Relaxed point defects in K3BaPt8 (R3m)

Each is one defect in a periodic cell, named by the atoms that it adds and removes. Nearby atoms may have rearranged, and its site needn't be the most stable one. Unless it was free, the lattice is the bulk crystal's, which may come from another functional.

One K vacancy (Ba4K11Pt32), relaxed in r2SCAN:
47
Lattice="-5.5269 -3.1909 9.0142 0 6.3819 9.0142 0 0 -27.0427" pbc="T T T"
K 0 0 -23.817
Pt -1.379 0.796 -20.919
Ba -2.871 -1.658 -19.189
Ba 0 3.316 -19.189
Pt 0 0 -18.656
K -2.756 1.591 -18.033
Pt -4.163 -0.821 -16.407
Pt -1.386 -0.8 -16.404
Pt 0 1.601 -16.404
Pt -1.37 4.016 -16.407
K -2.762 1.595 -14.73
Pt -2.772 -1.6 -14.164
Pt 0 3.201 -14.164
K 0 0 -13.66
Pt -4.148 -2.395 -11.904
Pt -2.769 -0.003 -11.922
Pt -4.15 2.396 -11.932
Pt -1.382 2.399 -11.922
Pt 0 4.789 -11.904
Ba 0 0 -10.217
Pt -2.773 1.601 -9.642
K -2.771 -1.6 -9.018
K 0 3.2 -9.018
Pt -4.157 0.825 -7.392
Pt -1.388 0.801 -7.39
Pt -2.793 3.187 -7.392
K -2.764 -1.596 -5.716
K 0 3.192 -5.716
Pt 0 0 -5.163
K -2.772 1.6 -4.637
Pt -4.145 -0.791 -2.908
Pt -1.377 -0.795 -2.917
Pt 0 1.59 -2.917
Pt -1.387 3.985 -2.908
Ba -2.655 1.533 -1.161
Pt -2.754 -1.59 -0.627
Pt 0 3.18 -0.627
Pt -4.139 -2.39 1.625
Pt -2.734 -0.004 1.622
Pt -4.141 2.391 1.624
Pt -1.364 2.37 1.622
Pt 0 4.78 1.625
Pt -2.755 1.59 3.865
K -2.755 -1.59 4.377
K 0 3.181 4.377
Pt -4.14 0.794 6.106
Pt -2.758 3.188 6.106

One Ba vacancy (Ba3K12Pt32), relaxed in r2SCAN:
47
Lattice="-5.5269 -3.1909 9.0142 0 6.3819 9.0142 0 0 -27.0427" pbc="T T T"
K 0 0 -23.738
Pt -1.39 0.803 -20.933
Ba -2.762 -1.594 -19.231
Ba 0 3.189 -19.231
Pt 0 0 -18.656
Pt -4.144 -0.785 -16.406
Pt -1.376 -0.795 -16.401
Pt 0 1.589 -16.401
Pt -1.392 3.982 -16.406
K -2.761 1.594 -14.723
Pt -2.755 -1.59 -14.16
Pt 0 3.181 -14.16
K 0 0 -13.513
Pt -4.137 -2.388 -11.919
Pt -2.726 -0.001 -11.898
Pt -4.14 2.39 -11.92
Pt -1.362 2.362 -11.898
Pt 0 4.777 -11.919
Pt -2.724 1.573 -9.651
K -2.632 -1.519 -9.087
K 0 3.039 -9.087
Pt -4.135 0.791 -7.391
Pt -1.366 0.788 -7.414
Pt -2.752 3.186 -7.391
K -2.766 -1.597 -5.708
K 0 3.194 -5.708
Pt 0 0 -5.153
K -2.758 1.593 -4.64
Pt -4.165 -0.829 -2.884
Pt -1.387 -0.801 -2.906
Pt 0 1.601 -2.906
Pt -1.364 4.021 -2.884
Ba -2.765 1.596 -1.202
Pt -2.803 -1.618 -0.637
Pt 0 3.236 -0.637
K 0 0 -0.007
Pt -4.161 -2.402 1.6
Pt -2.775 -0.005 1.623
Pt -4.151 2.396 1.628
Pt -1.383 2.406 1.623
Pt 0 4.805 1.6
Pt -2.772 1.6 3.868
K -2.768 -1.598 4.374
K 0 3.197 4.374
Pt -4.163 0.83 6.131
Pt -2.8 3.19 6.131
K -2.895 1.671 8.941

One Pt vacancy (Ba4K12Pt31), relaxed in r2SCAN:
47
Lattice="-5.5269 -3.1909 9.0142 0 6.3819 9.0142 0 0 -27.0427" pbc="T T T"
Pt -1.381 0.8 -20.937
Ba -2.781 -1.586 -19.244
Ba -0.029 3.208 -19.139
Pt -0.007 0.019 -18.656
K -2.731 1.678 -17.959
K -0.055 6.313 -17.959
Pt -4.149 -0.795 -16.4
Pt -1.387 -0.782 -16.4
K -2.706 1.677 -14.775
K -0.042 6.292 -14.775
Pt -2.784 -1.583 -14.168
Pt -4.163 -2.376 -11.929
Pt -2.787 0.007 -11.929
Pt -4.147 2.391 -11.923
Pt -1.381 2.395 -11.936
Pt -0.001 4.785 -11.936
Ba -0.022 -0.013 -10.241
Pt -2.783 1.593 -9.642
K -0.08 3.237 -9.063
Pt -1.387 0.8 -7.386
Pt -2.78 3.188 -7.385
Pt -5.389 -1.631 -7.321
Pt -4.045 0.696 -7.321
K -0.028 3.207 -5.69
Pt -5.373 -0.089 -5.138
K -2.734 1.612 -4.625
Pt -4.133 -0.805 -2.91
Pt -1.387 3.992 -2.91
Ba -2.764 1.621 -1.226
Pt -2.882 -1.527 -0.634
K -2.737 4.771 -0.022
Pt -4.254 -2.286 1.556
Pt -2.911 0.04 1.556
Pt -4.15 2.396 1.628
Pt -1.379 2.381 1.625
K -2.67 4.733 3.344
Pt -2.76 1.578 3.861
K -5.526 3.157 4.389
Pt -5.509 -1.602 6.108
Pt -4.131 0.785 6.108
Pt -2.754 3.181 6.128
Pt -1.368 5.581 6.128
Pt -5.514 -0.007 8.387
Pt -5.515 1.6 10.639
Pt -5.51 3.196 12.876
K -2.696 4.747 13.258
K -5.518 -0.005 13.392
